Relaxed structures: Fm-3m SrCl2(110) on Fm-3m Mg2Sn(110)

3 cells of SrCl2(110) on 3 of Mg2Sn(110), with [1-1-2] along [1-1-2]; the film is strained by −3.2% and −3.2% in the plane and +3.4% along its normal. The learned potential PET-MAD placed the film on the substrate, for up to three pairs of terminations. DFT then relaxed up to 6 Å on each side of the interface, with the rest of the substrate held and the rest of the film rigid, and the same atoms of each slab alone.

The interface (48 Cl, 60 Mg, 30 Sn and 24 Sr atoms), relaxed in r2SCAN+rVV10:
162
Lattice="4.7641 6.7374 0 -9.5282 6.7374 0 0 0 56" pbc="T T F"
Sn -2.38 3.37 6.684
Sn -7.144 10.107 6.684
Sn -2.38 10.107 6.684
Mg 0.003 1.825 6.968
Mg -4.761 4.908 6.97
Mg 0.003 4.908 6.97
Mg -4.761 8.563 6.968
Mg 0.003 8.563 6.968
Mg -4.761 11.646 6.97
Mg -2.379 5.004 9.149
Mg 2.385 5.004 9.149
Mg -2.379 11.741 9.149
Sn -0.001 0 9.179
Mg -2.381 1.732 9.152
Sn -4.766 6.738 9.179
Sn -0.001 6.738 9.179
Mg -7.146 8.47 9.152
Mg -2.381 8.47 9.152
Mg 0 1.684 11.575
Sn -2.382 3.369 11.575
Sn 2.382 3.369 11.575
Mg -4.764 5.053 11.575
Mg 0 5.053 11.575
Mg -4.764 8.422 11.575
Mg 0 8.422 11.575
Sn -2.382 10.106 11.575
Mg -4.764 11.79 11.575
Sn 0 0 13.957
Mg -2.382 1.684 13.957
Mg -7.146 5.053 13.957
Mg -2.382 5.053 13.957
Mg 2.382 5.053 13.957
Sn -4.764 6.737 13.957
Sn 0 6.737 13.957
Mg -7.146 8.422 13.957
Mg -2.382 8.422 13.957
Mg 0 1.684 16.339
Sn -2.382 3.369 16.339
Sn 2.382 3.369 16.339
Mg -4.764 5.053 16.339
Mg 0 5.053 16.339
Mg -4.764 8.422 16.339
Mg 0 8.422 16.339
Sn -2.382 10.106 16.339
Mg -4.764 11.79 16.339
Sn 0 0 18.721
Mg -2.382 1.684 18.721
Mg -7.146 5.053 18.721
Mg -2.382 5.053 18.721
Mg 2.382 5.053 18.721
Sn -4.764 6.737 18.721
Sn 0 6.737 18.721
Mg -7.146 8.422 18.721
Mg -2.382 8.422 18.721
Mg 0 1.684 21.103
Sn -2.382 3.369 21.103
Sn 2.382 3.369 21.103
Mg -4.764 5.053 21.103
Mg 0 5.053 21.103
Mg -4.764 8.422 21.103
Mg 0 8.422 21.103
Sn -2.382 10.106 21.103
Mg -4.764 11.79 21.103
Sn 0 0 23.485
Mg -2.382 1.684 23.485
Mg -7.146 5.053 23.485
Mg -2.382 5.053 23.485
Mg 2.382 5.053 23.485
Sn -4.764 6.737 23.485
Sn 0 6.737 23.485
Mg -7.146 8.422 23.485
Mg -2.382 8.422 23.485
Sn 2.389 3.443 25.835
Sn -2.382 10.032 25.849
Mg -0.003 1.676 25.888
Sn -2.38 3.39 25.912
Mg -4.801 5.074 25.911
Mg -0.002 5.107 25.943
Mg -4.793 8.37 25.879
Mg 0.032 8.381 25.939
Mg -4.717 11.845 25.891
Mg -7.132 8.387 27.963
Mg -2.432 11.768 28.096
Mg -2.478 5.152 28.224
Mg 2.505 5.157 28.167
Mg -2.522 8.286 28.152
Mg 2.451 8.357 28.226
Sn -4.885 6.696 28.382
Sn -9.446 6.771 28.361
Sn 0.028 6.742 28.464
Cl -2.814 10.025 29.951
Cl -2.553 3.404 30.076
Cl -6.91 10.067 30.069
Sr 0.16 4.548 31.224
Sr -7.117 7.112 31.156
Sr -0.434 9.08 31.228
Cl -0.052 1.771 31.698
Cl -1.804 6.563 31.65
Cl -5.471 5.024 32.169
Cl 2.32 5.287 33.554
Cl -5.704 7.838 33.78
Cl 0.897 9.45 33.829
Sr -3.31 5.907 33.927
Cl -8.559 6.332 33.948
Cl -2.381 8.827 33.973
Sr -1.429 1.292 34.074
Cl -0.84 4.216 34.061
Sr -4.732 10.437 34.054
Cl -0.007 1.941 36.484
Sr 0.82 4.76 36.483
Cl -4.706 5.333 36.483
Cl -1.595 6.432 36.484
Sr -7.12 7.006 36.483
Cl 1.646 7.579 36.483
Sr -0.768 9.252 36.483
Cl -6.294 9.825 36.483
Cl -3.183 10.924 36.484
Sr -1.562 1.391 39.027
Cl -3.977 3.063 39.028
Cl -0.736 4.21 39.027
Cl 2.375 5.309 39.028
Sr -3.15 5.883 39.027
Cl -8.676 6.456 39.027
Cl -5.565 7.555 39.028
Cl -2.324 8.702 39.027
Sr -4.738 10.375 39.027
Cl -0.007 1.941 41.572
Sr 0.82 4.76 41.571
Cl -4.706 5.333 41.571
Cl -1.595 6.432 41.572
Sr -7.12 7.006 41.571
Cl 1.646 7.579 41.571
Sr -0.768 9.252 41.571
Cl -6.294 9.825 41.571
Cl -3.183 10.924 41.572
Sr -1.562 1.391 44.115
Cl -3.977 3.063 44.115
Cl -0.736 4.21 44.115
Cl 2.375 5.309 44.115
Sr -3.15 5.883 44.115
Cl -8.676 6.456 44.115
Cl -5.565 7.555 44.115
Cl -2.324 8.702 44.115
Sr -4.738 10.375 44.115
Cl 0.014 1.948 46.614
Cl -4.722 5.326 46.617
Cl -1.574 6.439 46.614
Cl 1.63 7.572 46.617
Cl -6.31 9.818 46.617
Cl -3.162 10.931 46.614
Sr 0.822 4.761 46.767
Sr -7.118 7.007 46.767
Sr -0.766 9.252 46.767
Sr -1.56 1.393 48.956
Sr -3.148 5.884 48.956
Sr -4.736 10.376 48.956
Cl -3.937 3.077 49.283
Cl -0.766 4.2 49.276
Cl 2.415 5.323 49.283
Cl -8.706 6.445 49.276
Cl -5.525 7.569 49.283
Cl -2.354 8.691 49.276

The strained slab of Fm-3m SrCl2(110) alone (48 Cl and 24 Sr atoms), relaxed in r2SCAN+rVV10:
72
Lattice="4.7641 6.7374 0 -9.5282 6.7374 0 0 0 32" pbc="T T F"
Cl 0.014 1.964 7.018
Cl -4.753 5.335 7.024
Cl -1.573 6.458 7.025
Cl 1.597 7.58 7.022
Cl -6.342 9.825 7.021
Cl -3.16 10.947 7.014
Sr 0.805 4.772 7.346
Sr -7.136 7.016 7.342
Sr -0.785 9.267 7.347
Sr -1.576 1.404 9.531
Sr -3.163 5.896 9.531
Sr -4.755 10.387 9.532
Cl -3.971 3.082 9.686
Cl -0.769 4.214 9.686
Cl 2.378 5.33 9.687
Cl -8.708 6.46 9.683
Cl -5.56 7.572 9.687
Cl -2.359 8.709 9.687
Cl -0.023 1.953 12.188
Sr 0.803 4.772 12.187
Cl -4.723 5.345 12.187
Cl -1.611 6.444 12.188
Sr -7.137 7.018 12.187
Cl 1.629 7.591 12.187
Sr -0.785 9.264 12.187
Cl -6.311 9.837 12.187
Cl -3.2 10.936 12.188
Sr -1.579 1.403 14.731
Cl -3.994 3.076 14.731
Cl -0.752 4.222 14.731
Cl 2.358 5.321 14.731
Sr -3.167 5.895 14.731
Cl -8.693 6.468 14.731
Cl -5.582 7.567 14.731
Cl -2.341 8.714 14.731
Sr -4.755 10.387 14.731
Cl -0.023 1.953 17.275
Sr 0.803 4.772 17.275
Cl -4.723 5.345 17.274
Cl -1.611 6.444 17.275
Sr -7.137 7.018 17.275
Cl 1.629 7.591 17.274
Sr -0.785 9.264 17.275
Cl -6.311 9.837 17.274
Cl -3.2 10.936 17.275
Sr -1.579 1.403 19.819
Cl -3.994 3.076 19.819
Cl -0.752 4.222 19.818
Cl 2.358 5.321 19.819
Sr -3.167 5.895 19.819
Cl -8.693 6.468 19.818
Cl -5.582 7.567 19.819
Cl -2.341 8.714 19.818
Sr -4.755 10.387 19.819
Cl -0.003 1.96 22.318
Cl -4.739 5.338 22.321
Cl -1.591 6.451 22.318
Cl 1.613 7.584 22.321
Cl -6.327 9.83 22.321
Cl -3.179 10.943 22.318
Sr 0.805 4.773 22.471
Sr -7.135 7.019 22.471
Sr -0.783 9.264 22.471
Sr -1.577 1.405 24.66
Sr -3.165 5.896 24.66
Sr -4.753 10.388 24.66
Cl -3.954 3.089 24.986
Cl -0.783 4.212 24.98
Cl 2.398 5.335 24.986
Cl -8.723 6.457 24.98
Cl -5.542 7.581 24.986
Cl -2.371 8.703 24.98
